Relaxed structures from a DFT study of these cases:
- a single Rh adatom on bare α-Al2O3(0001)
- a 2-atom Rh cluster on bare α-Al2O3(0001)
- a 3-atom Rh cluster on bare α-Al2O3(0001)
- a 4-atom Rh cluster on bare α-Al2O3(0001)
- a 5-atom Rh cluster on bare α-Al2O3(0001)
- a 6-atom Rh cluster on bare α-Al2O3(0001)

They can include metastable forms and reference structures, such as a clean host or a free molecule. Learned potentials proposed many of the starting structures, and made any amorphous part.

A slab (Al56O84Rh2, net moment 4 μB), relaxed in r2SCAN+rVV10 with the first 35 atoms held:
142
Lattice="12.5758 0 0 -6.2879 10.891 0 0 0 25.3" pbc="T T F"
Al 0.001 0 2
Al 8.085 1.556 2
Al 3.594 3.112 2
Al -0.897 4.668 2
Al 7.187 6.224 2
Al 2.696 7.78 2
Al -1.796 9.336 2
O 11.002 0.59 2.137
O 1.299 1.069 2.137
O 3.871 1.453 2.137
O 6.511 2.146 2.137
O 9.383 2.625 2.137
O -0.621 3.009 2.137
O 2.019 3.702 2.137
O 4.892 4.181 2.137
O 7.464 4.565 2.137
O -2.472 5.258 2.137
O 0.401 5.737 2.137
O 2.972 6.121 2.137
O 5.612 6.814 2.137
O -4.091 7.293 2.137
O -1.519 7.677 2.137
O 1.121 8.369 2.137
O 3.994 8.848 2.137
O 6.565 9.233 2.137
O -3.37 9.925 2.137
O -0.498 10.404 2.137
O 2.074 10.789 2.137
Al 5.39 1.038 3.002
Al 0.899 2.593 3.002
Al 8.984 4.149 3.002
Al 4.492 5.705 3.002
Al 0.001 7.261 3.002
Al -4.49 8.817 3.002
Al 3.594 10.373 3.002
Al 2.7 0.523 3.286
Al 10.779 2.078 3.286
Al 6.285 3.629 3.286
Al 1.799 5.185 3.287
Al -2.691 6.739 3.285
Al 5.385 8.297 3.28
Al 0.9 9.854 3.285
O 4.268 0.049 4.295
O 6.789 0.559 4.283
O 9.597 0.936 4.287
O -0.219 1.625 4.28
O 2.299 2.115 4.282
O 5.1 2.478 4.276
O 7.871 3.18 4.287
O 10.382 3.679 4.286
O 0.609 4.047 4.285
O 3.375 4.727 4.281
O 5.891 5.218 4.27
O 8.694 5.62 4.298
O -1.114 6.286 4.283
O 1.398 6.784 4.276
O 4.208 7.157 4.271
O 6.983 7.841 4.28
O -3.087 8.343 4.289
O -0.282 8.712 4.28
O 2.483 9.4 4.276
O 5.007 9.899 4.288
O -4.78 10.27 4.282
Al 0.001 0.026 5.176
Al 8.079 1.559 5.179
Al 3.597 3.106 5.183
Al -0.896 4.673 5.183
Al 7.162 6.207 5.172
Al 2.696 7.774 5.159
Al -1.773 9.323 5.19
Al -4.484 8.822 5.514
Al 5.386 1.039 5.594
Al 0.904 2.608 5.594
Al 8.986 4.155 5.597
Al 4.477 5.684 5.615
Al 0.011 7.254 5.594
Al 3.589 10.381 5.59
O 4.709 4.056 6.449
O 5.809 6.702 6.418
O 3.815 8.751 6.443
O 8.368 0.11 6.472
O 11.188 0.463 6.494
O 1.107 0.983 6.471
O 3.876 1.652 6.484
O 6.684 2.037 6.483
O 9.203 2.529 6.486
O -0.613 3.216 6.486
O 2.196 3.593 6.485
O 7.479 4.795 6.479
O -2.3 5.155 6.491
O 0.221 5.64 6.487
O 2.968 6.343 6.452
O -1.496 7.884 6.477
O 1.302 8.264 6.472
O 6.605 9.418 6.492
O -3.247 9.783 6.531
O -0.69 10.303 6.483
O 8.291 7.292 6.571
Al 5.37 8.258 7.342
Al 2.699 0.546 7.505
Al 10.779 2.074 7.488
Al 6.264 3.65 7.493
Al 1.834 5.19 7.499
Al -2.672 6.739 7.519
Al 0.914 9.851 7.472
Al 2.701 7.762 7.737
Al 0.007 0.016 7.77
Al 8.085 1.559 7.759
Al 3.607 3.15 7.774
Al -0.884 4.664 7.765
Al 7.139 6.2 7.791
Al -1.767 9.329 7.794
Al -4.453 8.808 8.242
O 4.255 7.314 8.532
O 6.974 0.442 8.627
O 9.608 1.124 8.634
O -0.396 1.526 8.643
O 2.481 2.021 8.634
O 5.116 2.695 8.636
O 7.685 3.085 8.624
O -2.02 3.561 8.629
O 0.632 4.254 8.636
O 3.23 4.673 8.612
O 6.003 5.123 8.598
O 8.687 5.808 8.629
O -1.281 6.182 8.645
O 1.591 6.677 8.634
O 6.758 7.791 8.599
O -2.895 8.219 8.618
O -0.246 8.913 8.634
O 2.319 9.291 8.607
O 5.157 9.759 8.629
O -4.766 10.459 8.585
O -2.182 10.864 8.624
Al 5.4 1.041 8.78
Al 0.906 2.599 8.794
Al 8.981 4.154 8.786
Al 0.016 7.254 8.8
Al 3.582 10.367 8.901
Al 4.486 5.685 9.264
Rh 5.288 8.163 10.32
Rh 4.65 6.343 11.647

A slab (Al56O84Rh2, net moment 4 μB), relaxed in PBEsol with the first 35 atoms held:
142
Lattice="12.5758 0 0 -6.2879 10.891 0 0 0 25.3" pbc="T T F"
Al 0.001 0 2
Al 8.085 1.556 2
Al 3.594 3.112 2
Al -0.897 4.668 2
Al 7.187 6.224 2
Al 2.696 7.78 2
Al -1.796 9.336 2
O 11.002 0.59 2.137
O 1.299 1.069 2.137
O 3.871 1.453 2.137
O 6.511 2.146 2.137
O 9.383 2.625 2.137
O -0.621 3.009 2.137
O 2.019 3.702 2.137
O 4.892 4.181 2.137
O 7.464 4.565 2.137
O -2.472 5.258 2.137
O 0.401 5.737 2.137
O 2.972 6.121 2.137
O 5.612 6.814 2.137
O -4.091 7.293 2.137
O -1.519 7.677 2.137
O 1.121 8.369 2.137
O 3.994 8.848 2.137
O 6.565 9.233 2.137
O -3.37 9.925 2.137
O -0.498 10.404 2.137
O 2.074 10.789 2.137
Al 5.39 1.038 3.002
Al 0.899 2.593 3.002
Al 8.984 4.149 3.002
Al 4.492 5.705 3.002
Al 0.001 7.261 3.002
Al -4.49 8.817 3.002
Al 3.594 10.373 3.002
Al 2.7 0.524 3.296
Al 10.779 2.078 3.297
Al 6.285 3.629 3.297
Al 1.799 5.185 3.298
Al -2.691 6.739 3.295
Al 5.385 8.297 3.291
Al 0.9 9.854 3.296
O 4.267 0.049 4.304
O 6.788 0.557 4.292
O 9.599 0.937 4.296
O -0.22 1.628 4.29
O 2.299 2.114 4.292
O 5.102 2.477 4.284
O 7.87 3.181 4.296
O 10.381 3.678 4.296
O 0.611 4.047 4.294
O 3.374 4.727 4.289
O 5.89 5.217 4.279
O 8.696 5.62 4.308
O -1.116 6.287 4.292
O 1.396 6.782 4.284
O 4.209 7.157 4.28
O 6.982 7.842 4.287
O -3.086 8.341 4.297
O -0.281 8.712 4.288
O 2.482 9.402 4.285
O 5.007 9.898 4.297
O -4.779 10.272 4.29
Al 0.002 0.027 5.19
Al 8.078 1.559 5.193
Al 3.598 3.107 5.197
Al -0.897 4.673 5.197
Al 7.162 6.207 5.185
Al 2.696 7.773 5.171
Al -1.774 9.322 5.204
Al -4.484 8.822 5.523
Al 5.386 1.04 5.606
Al 0.904 2.609 5.605
Al 8.985 4.154 5.609
Al 4.477 5.684 5.628
Al 0.011 7.254 5.605
Al 3.588 10.381 5.603
O 5.81 6.701 6.435
O 8.368 0.109 6.49
O 11.187 0.459 6.516
O 1.108 0.986 6.492
O 3.877 1.651 6.504
O 6.681 2.036 6.504
O 9.204 2.53 6.506
O -0.612 3.214 6.506
O 2.195 3.594 6.506
O 4.71 4.055 6.466
O 7.479 4.794 6.5
O -2.302 5.154 6.511
O 0.221 5.642 6.508
O 2.966 6.343 6.468
O -1.495 7.883 6.497
O 1.3 8.264 6.49
O 3.815 8.752 6.462
O 6.607 9.419 6.509
O -3.25 9.783 6.548
O -0.692 10.305 6.503
O 8.291 7.294 6.589
Al 5.373 8.258 7.365
Al 2.699 0.546 7.533
Al 10.78 2.073 7.516
Al 6.263 3.652 7.521
Al 1.836 5.192 7.527
Al -2.674 6.739 7.547
Al 0.914 9.851 7.497
Al 0.008 0.015 7.797
Al 8.086 1.558 7.785
Al 3.608 3.151 7.8
Al -0.884 4.665 7.791
Al 7.135 6.201 7.819
Al 2.702 7.761 7.76
Al -1.769 9.328 7.82
Al -4.45 8.81 8.238
O 3.228 4.673 8.646
O 6.002 5.12 8.634
O 4.26 7.312 8.554
O 6.756 7.796 8.627
O 2.309 9.285 8.639
O -4.763 10.462 8.618
O 6.983 0.435 8.66
O 9.609 1.132 8.669
O -0.405 1.521 8.679
O 2.49 2.017 8.67
O 5.117 2.704 8.672
O 7.676 3.081 8.657
O -2.012 3.554 8.663
O 0.634 4.265 8.67
O 8.687 5.818 8.663
O -1.292 6.178 8.681
O 1.599 6.672 8.667
O -2.894 8.217 8.652
O -0.245 8.923 8.668
O 5.165 9.75 8.666
O -2.191 10.861 8.659
Al 5.401 1.04 8.767
Al 0.905 2.599 8.783
Al 8.981 4.154 8.776
Al 0.014 7.253 8.791
Al 3.58 10.364 8.912
Al 4.484 5.686 9.315
Rh 5.277 8.161 10.339
Rh 4.552 6.456 11.664

A slab (Al56O84Rh2, net moment 4 μB), relaxed in rev-vdW-DF2 with the first 35 atoms held:
142
Lattice="12.5758 0 0 -6.2879 10.891 0 0 0 25.3" pbc="T T F"
Al 0.001 0 2
Al 8.085 1.556 2
Al 3.594 3.112 2
Al -0.897 4.668 2
Al 7.187 6.224 2
Al 2.696 7.78 2
Al -1.796 9.336 2
O 11.002 0.59 2.137
O 1.299 1.069 2.137
O 3.871 1.453 2.137
O 6.511 2.146 2.137
O 9.383 2.625 2.137
O -0.621 3.009 2.137
O 2.019 3.702 2.137
O 4.892 4.181 2.137
O 7.464 4.565 2.137
O -2.472 5.258 2.137
O 0.401 5.737 2.137
O 2.972 6.121 2.137
O 5.612 6.814 2.137
O -4.091 7.293 2.137
O -1.519 7.677 2.137
O 1.121 8.369 2.137
O 3.994 8.848 2.137
O 6.565 9.233 2.137
O -3.37 9.925 2.137
O -0.498 10.404 2.137
O 2.074 10.789 2.137
Al 5.39 1.038 3.002
Al 0.899 2.593 3.002
Al 8.984 4.149 3.002
Al 4.492 5.705 3.002
Al 0.001 7.261 3.002
Al -4.49 8.817 3.002
Al 3.594 10.373 3.002
Al 2.7 0.523 3.304
Al 10.779 2.078 3.304
Al 6.286 3.629 3.304
Al 1.799 5.185 3.305
Al -2.691 6.74 3.304
Al 5.386 8.298 3.299
Al 0.899 9.854 3.303
O 4.267 0.05 4.313
O 6.79 0.557 4.301
O 9.598 0.938 4.305
O -0.221 1.626 4.299
O 2.299 2.113 4.3
O 5.102 2.479 4.294
O 7.87 3.181 4.304
O 10.382 3.677 4.305
O 0.611 4.048 4.303
O 3.374 4.727 4.299
O 5.891 5.217 4.288
O 8.696 5.62 4.317
O -1.116 6.287 4.301
O 1.399 6.781 4.294
O 4.208 7.159 4.289
O 6.981 7.841 4.299
O -3.086 8.34 4.308
O -0.281 8.713 4.298
O 2.481 9.402 4.294
O 5.007 9.898 4.306
O -4.778 10.271 4.301
Al 0.002 0.025 5.2
Al 8.079 1.56 5.204
Al 3.597 3.106 5.207
Al -0.896 4.673 5.207
Al 7.163 6.207 5.197
Al 2.696 7.775 5.183
Al -1.774 9.323 5.215
Al -4.484 8.821 5.549
Al 5.386 1.04 5.625
Al 0.904 2.608 5.624
Al 8.986 4.154 5.628
Al 4.477 5.684 5.642
Al 0.011 7.253 5.625
Al 3.588 10.382 5.62
O 8.366 0.109 6.509
O 11.186 0.465 6.533
O 1.11 0.981 6.508
O 3.874 1.652 6.52
O 6.684 2.04 6.521
O 9.205 2.528 6.523
O -0.616 3.214 6.524
O 2.195 3.596 6.521
O 4.712 4.057 6.487
O 7.476 4.792 6.516
O -2.299 5.157 6.527
O 0.225 5.638 6.525
O 2.967 6.342 6.491
O 5.807 6.702 6.456
O -1.499 7.882 6.513
O 1.302 8.266 6.508
O 3.816 8.751 6.48
O 6.599 9.42 6.528
O -0.687 10.303 6.52
O 8.294 7.284 6.608
O -3.244 9.788 6.567
Al 5.37 8.259 7.384
Al 2.699 0.547 7.545
Al 10.778 2.075 7.532
Al 6.265 3.65 7.537
Al 1.833 5.19 7.543
Al 0.915 9.852 7.514
Al -2.671 6.737 7.56
Al 0.004 0.017 7.814
Al 8.085 1.56 7.805
Al 3.606 3.149 7.819
Al -0.884 4.664 7.81
Al 7.138 6.197 7.836
Al 2.701 7.763 7.783
Al -1.765 9.329 7.836
Al -4.449 8.81 8.33
O 4.258 7.312 8.591
O -4.768 10.468 8.65
O 6.979 0.44 8.689
O 9.607 1.131 8.696
O -0.402 1.524 8.706
O 2.485 2.018 8.696
O 5.115 2.698 8.698
O 7.68 3.083 8.688
O -2.017 3.559 8.692
O 0.631 4.258 8.7
O 3.226 4.67 8.67
O 6.004 5.12 8.66
O 8.687 5.814 8.693
O -1.285 6.179 8.707
O 1.595 6.675 8.696
O 6.755 7.789 8.659
O -2.885 8.216 8.683
O -0.245 8.918 8.696
O 2.314 9.289 8.665
O 5.157 9.757 8.692
O -2.187 10.861 8.685
Al 5.4 1.039 8.866
Al 0.905 2.598 8.88
Al 8.98 4.155 8.874
Al 0.015 7.254 8.885
Al 3.577 10.369 8.986
Al 4.483 5.679 9.338
Rh 5.272 8.179 10.401
Rh 4.553 6.424 11.705

A slab (Al56O84Rh3, net moment 5 μB), relaxed in r2SCAN+rVV10 with the first 35 atoms held:
143
Lattice="12.5758 0 0 -6.2879 10.891 0 0 0 25.3" pbc="T T F"
Al 0.001 0 2
Al 8.085 1.556 2
Al 3.594 3.112 2
Al -0.897 4.668 2
Al 7.187 6.224 2
Al 2.696 7.78 2
Al -1.796 9.336 2
O 11.002 0.59 2.137
O 1.299 1.069 2.137
O 3.871 1.453 2.137
O 6.511 2.146 2.137
O 9.383 2.625 2.137
O -0.621 3.009 2.137
O 2.019 3.702 2.137
O 4.892 4.181 2.137
O 7.464 4.565 2.137
O -2.472 5.258 2.137
O 0.401 5.737 2.137
O 2.972 6.121 2.137
O 5.612 6.814 2.137
O -4.091 7.293 2.137
O -1.519 7.677 2.137
O 1.121 8.369 2.137
O 3.994 8.848 2.137
O 6.565 9.233 2.137
O -3.37 9.925 2.137
O -0.498 10.404 2.137
O 2.074 10.789 2.137
Al 5.39 1.038 3.002
Al 0.899 2.593 3.002
Al 8.984 4.149 3.002
Al 4.492 5.705 3.002
Al 0.001 7.261 3.002
Al -4.49 8.817 3.002
Al 3.594 10.373 3.002
Al 2.696 0.519 3.286
Al 10.782 2.074 3.28
Al 6.289 3.631 3.284
Al 1.798 5.186 3.279
Al -2.694 6.745 3.281
Al 5.392 8.298 3.284
Al 0.896 9.853 3.286
O 4.282 0.06 4.291
O 6.796 0.557 4.295
O 9.589 0.933 4.289
O -0.217 1.612 4.279
O 2.304 2.11 4.279
O 5.107 2.489 4.289
O 7.867 3.173 4.286
O 10.376 3.671 4.269
O 0.616 4.041 4.263
O 3.388 4.732 4.276
O 5.896 5.231 4.283
O 8.692 5.601 4.28
O -1.119 6.29 4.268
O 1.405 6.789 4.275
O 4.205 7.162 4.283
O 6.969 7.842 4.282
O -3.094 8.343 4.279
O -0.287 8.717 4.286
O 2.481 9.403 4.285
O 4.994 9.897 4.284
O -4.777 10.265 4.277
Al -0.896 4.668 5.134
Al 8.081 1.558 5.183
Al 3.597 3.109 5.176
Al 7.189 6.229 5.177
Al 2.69 7.783 5.169
Al -1.804 9.33 5.189
Al -6.277 10.886 5.174
Al 5.387 1.027 5.598
Al 0.906 2.583 5.604
Al 8.976 4.155 5.58
Al 4.502 5.706 5.573
Al -0.007 7.275 5.603
Al -4.488 8.822 5.589
Al 3.592 10.369 5.575
O -0.628 3.232 6.423
O 2.221 3.596 6.428
O 0.218 5.63 6.413
O 8.4 0.099 6.531
O 11.166 0.48 6.481
O 1.103 0.957 6.464
O 3.882 1.659 6.49
O 6.688 2.026 6.492
O 9.2 2.528 6.478
O 4.702 4.102 6.5
O 7.471 4.77 6.482
O -2.305 5.14 6.464
O 2.985 6.329 6.465
O 5.781 6.701 6.485
O 8.297 7.198 6.478
O -1.528 7.895 6.458
O 1.31 8.255 6.475
O 3.81 8.764 6.488
O 6.575 9.442 6.48
O -3.204 9.815 6.494
O -0.675 10.302 6.508
Al 1.791 5.171 7.34
Al 10.809 2.09 7.371
Al 2.679 0.535 7.503
Al 6.279 3.63 7.481
Al -2.685 6.748 7.464
Al 5.393 8.31 7.478
Al 0.881 9.817 7.52
Al -0.878 4.687 7.691
Al 0.017 0.031 7.763
Al 8.085 1.555 7.776
Al 3.552 3.099 7.772
Al 7.189 6.228 7.758
Al 2.679 7.781 7.751
Al -1.785 9.313 7.782
O 0.656 4.21 8.493
O 6.963 0.443 8.646
O -0.374 1.597 8.586
O 2.417 2.021 8.613
O 5.097 2.7 8.626
O 7.692 3.082 8.633
O -2.016 3.569 8.587
O 3.16 4.66 8.632
O 6.072 5.115 8.63
O 8.707 5.815 8.625
O -1.295 6.188 8.558
O 1.54 6.653 8.589
O 4.202 7.364 8.616
O 6.782 7.753 8.621
O -2.923 8.218 8.633
O 2.292 9.291 8.645
O 5.171 9.807 8.616
O -4.777 10.483 8.646
O -2.196 10.851 8.637
O 9.638 1.175 8.672
Al 4.497 5.706 8.726
O -0.275 8.842 8.655
Al 3.585 10.376 8.686
Al 5.382 1.04 8.775
Al 8.974 4.166 8.81
Al -4.493 8.822 8.767
Al -0.038 7.198 9.129
Al 0.926 2.623 9.276
Rh 1.259 5.284 10.332
Rh 11.11 2.387 10.401
Rh 0.467 3.439 11.571

A slab (Al56O84Rh3, net moment 3 μB), relaxed in r2SCAN+rVV10 with the first 35 atoms held:
143
Lattice="12.5758 0 0 -6.2879 10.891 0 0 0 25.3" pbc="T T F"
Al 0.001 0 2
Al 8.085 1.556 2
Al 3.594 3.112 2
Al -0.897 4.668 2
Al 7.187 6.224 2
Al 2.696 7.78 2
Al -1.796 9.336 2
O 11.002 0.59 2.137
O 1.299 1.069 2.137
O 3.871 1.453 2.137
O 6.511 2.146 2.137
O 9.383 2.625 2.137
O -0.621 3.009 2.137
O 2.019 3.702 2.137
O 4.892 4.181 2.137
O 7.464 4.565 2.137
O -2.472 5.258 2.137
O 0.401 5.737 2.137
O 2.972 6.121 2.137
O 5.612 6.814 2.137
O -4.091 7.293 2.137
O -1.519 7.677 2.137
O 1.121 8.369 2.137
O 3.994 8.848 2.137
O 6.565 9.233 2.137
O -3.37 9.925 2.137
O -0.498 10.404 2.137
O 2.074 10.789 2.137
Al 5.39 1.038 3.002
Al 0.899 2.593 3.002
Al 8.984 4.149 3.002
Al 4.492 5.705 3.002
Al 0.001 7.261 3.002
Al -4.49 8.817 3.002
Al 3.594 10.373 3.002
Al 2.697 0.521 3.287
Al 10.781 2.073 3.281
Al 6.286 3.631 3.283
Al 1.799 5.182 3.283
Al -2.696 6.743 3.284
Al 5.393 8.3 3.285
Al 0.899 9.855 3.276
O 4.27 0.065 4.276
O 6.787 0.557 4.264
O 9.6 0.936 4.267
O -0.213 1.621 4.283
O 2.294 2.121 4.278
O 5.099 2.492 4.278
O 7.875 3.181 4.271
O 10.384 3.674 4.281
O 0.607 4.051 4.287
O 3.38 4.729 4.282
O 5.898 5.23 4.286
O 8.695 5.604 4.284
O -1.115 6.282 4.289
O 1.401 6.779 4.279
O 4.211 7.152 4.275
O 6.974 7.845 4.287
O -3.084 8.338 4.295
O -0.293 8.701 4.277
O 2.481 9.39 4.276
O 4.998 9.898 4.288
O -4.778 10.269 4.292
Al 8.082 1.555 5.132
Al 0.005 0.011 5.191
Al 3.588 3.109 5.184
Al -0.904 4.659 5.183
Al 7.189 6.229 5.184
Al 2.71 7.77 5.157
Al -1.799 9.346 5.177
Al 5.376 1.053 5.608
Al 0.905 2.591 5.589
Al 8.978 4.15 5.579
Al 4.501 5.696 5.588
Al -0.007 7.247 5.553
Al -4.494 8.828 5.598
Al 3.615 10.368 5.598
O 8.375 0.115 6.413
O 6.706 2.045 6.429
O -0.693 10.282 6.419
O 11.179 0.49 6.476
O 1.112 0.983 6.499
O 3.86 1.671 6.46
O 9.209 2.525 6.469
O -0.611 3.22 6.482
O 2.189 3.589 6.484
O 4.71 4.082 6.484
O 7.48 4.769 6.491
O -2.309 5.138 6.487
O 0.211 5.66 6.501
O 2.986 6.321 6.469
O 5.784 6.704 6.489
O 8.301 7.208 6.488
O -1.465 7.872 6.537
O 1.282 8.245 6.458
O 3.798 8.735 6.467
O 6.565 9.447 6.497
O -3.189 9.814 6.498
Al 0.897 9.871 7.286
Al 2.724 0.531 7.512
Al 10.782 2.068 7.461
Al 6.273 3.601 7.487
Al 1.811 5.167 7.481
Al -2.704 6.752 7.496
Al 5.371 8.32 7.499
Al 8.069 1.555 7.679
Al 2.711 7.765 7.731
Al 3.624 3.079 7.777
Al -0.91 4.653 7.771
Al 7.17 6.231 7.764
Al -1.785 9.396 7.792
Al 6.265 10.888 7.782
O 6.9 0.42 8.447
O 4.155 0.027 8.635
O 9.569 1.125 8.628
O -0.42 1.529 8.639
O 2.473 2.007 8.645
O 5.137 2.646 8.612
O 7.691 3.055 8.604
O -2.039 3.542 8.624
O 0.617 4.247 8.623
O 3.203 4.622 8.625
O 6.067 5.107 8.632
O 8.691 5.824 8.632
O -1.322 6.173 8.632
O 1.579 6.678 8.597
Al -0.016 7.235 8.553
O 4.206 7.36 8.636
O 6.781 7.763 8.631
O -2.901 8.252 8.635
O -0.231 8.93 8.642
O 2.304 9.33 8.552
O 5.108 9.804 8.641
O -4.772 10.48 8.638
Al 8.965 4.161 8.708
Al 0.895 2.587 8.759
Al 4.493 5.697 8.777
Al -4.486 8.823 8.781
Al 5.439 1.056 9.249
Al 3.578 10.372 9.175
Rh 1.106 10.071 10.188
Rh 8.792 1.169 10.727
Rh 6.473 0.845 11.568

A slab (Al56O84Rh3, net moment 1 μB), relaxed in r2SCAN+rVV10 with the first 35 atoms held:
143
Lattice="12.5758 0 0 -6.2879 10.891 0 0 0 25.3" pbc="T T F"
Al 0.001 0 2
Al 8.085 1.556 2
Al 3.594 3.112 2
Al -0.897 4.668 2
Al 7.187 6.224 2
Al 2.696 7.78 2
Al -1.796 9.336 2
O 11.002 0.59 2.137
O 1.299 1.069 2.137
O 3.871 1.453 2.137
O 6.511 2.146 2.137
O 9.383 2.625 2.137
O -0.621 3.009 2.137
O 2.019 3.702 2.137
O 4.892 4.181 2.137
O 7.464 4.565 2.137
O -2.472 5.258 2.137
O 0.401 5.737 2.137
O 2.972 6.121 2.137
O 5.612 6.814 2.137
O -4.091 7.293 2.137
O -1.519 7.677 2.137
O 1.121 8.369 2.137
O 3.994 8.848 2.137
O 6.565 9.233 2.137
O -3.37 9.925 2.137
O -0.498 10.404 2.137
O 2.074 10.789 2.137
Al 5.39 1.038 3.002
Al 0.899 2.593 3.002
Al 8.984 4.149 3.002
Al 4.492 5.705 3.002
Al 0.001 7.261 3.002
Al -4.49 8.817 3.002
Al 3.594 10.373 3.002
Al 2.697 0.52 3.283
Al 10.778 2.074 3.28
Al 6.289 3.628 3.284
Al 1.799 5.189 3.282
Al -2.694 6.743 3.274
Al 5.387 8.299 3.281
Al 0.9 9.852 3.286
O 4.275 0.062 4.292
O 6.792 0.56 4.293
O 9.596 0.93 4.283
O -0.211 1.619 4.282
O 2.304 2.116 4.285
O 5.106 2.486 4.287
O 7.87 3.169 4.288
O 10.384 3.666 4.266
O 0.615 4.04 4.273
O 3.378 4.725 4.286
O 5.885 5.226 4.274
O 8.69 5.603 4.274
O -1.113 6.291 4.265
O 1.405 6.784 4.281
O 4.202 7.156 4.283
O 6.966 7.846 4.275
O -3.096 8.35 4.276
O -0.283 8.718 4.277
O 2.487 9.401 4.277
O 4.999 9.897 4.284
O -4.78 10.274 4.287
Al -0.897 4.671 5.131
Al -0.005 0.007 5.18
Al 8.094 1.547 5.192
Al 3.6 3.108 5.184
Al 7.172 6.219 5.153
Al 2.696 7.786 5.184
Al -1.79 9.337 5.176
Al 5.405 1.034 5.597
Al 0.905 2.595 5.579
Al 8.968 4.131 5.595
Al 4.481 5.702 5.587
Al 0.022 7.269 5.608
Al -4.5 8.836 5.561
Al 3.588 10.369 5.587
O -2.286 5.138 6.412
O 0.204 5.628 6.449
O 8.29 7.212 6.441
O -1.529 7.902 6.423
O 8.383 0.102 6.5
O 11.179 0.476 6.481
O 1.118 0.983 6.487
O 3.892 1.654 6.488
O 6.698 2.039 6.5
O 9.209 2.521 6.475
O -0.618 3.209 6.466
O 2.187 3.585 6.493
O 4.712 4.087 6.49
O 7.461 4.789 6.461
O 2.978 6.326 6.483
O 5.78 6.703 6.47
O 1.317 8.271 6.458
O 3.813 8.758 6.483
O 6.584 9.441 6.489
O -3.213 9.787 6.52
O -0.679 10.3 6.498
Al -2.7 6.737 7.256
Al 2.714 0.514 7.49
Al 10.775 2.073 7.462
Al 6.322 3.637 7.501
Al 1.781 5.215 7.492
Al 5.371 8.298 7.476
Al 0.899 9.822 7.515
Al -0.892 4.673 7.68
Al 7.17 6.215 7.727
Al 0 0.013 7.764
Al 8.098 1.581 7.786
Al 3.611 3.12 7.764
Al 2.655 7.769 7.774
Al -1.743 9.294 7.787
O 8.736 5.787 8.522
O -1.309 6.272 8.476
O 6.976 0.449 8.641
O 9.624 1.154 8.641
O -0.397 1.546 8.62
O 2.497 2.003 8.631
O 5.135 2.693 8.632
O 7.746 3.129 8.644
O -2.007 3.592 8.622
O 0.597 4.26 8.605
O 3.188 4.637 8.633
O 6.072 5.125 8.636
O 1.521 6.677 8.606
O 4.203 7.363 8.621
O 6.794 7.737 8.602
O -2.928 8.185 8.64
O -0.252 8.827 8.633
O 2.302 9.3 8.647
O 5.174 9.787 8.624
O -4.768 10.497 8.635
O -2.179 10.829 8.637
Al 0.921 2.603 8.709
Al -4.505 8.836 8.669
Al 5.395 1.028 8.776
Al 4.487 5.707 8.772
Al 3.596 10.376 8.751
Al 9.007 4.176 9.171
Al 0.026 7.222 9.309
Rh -2.476 6.466 10.1
Rh -1.537 4.302 10.736
Rh -0.624 6.436 11.602
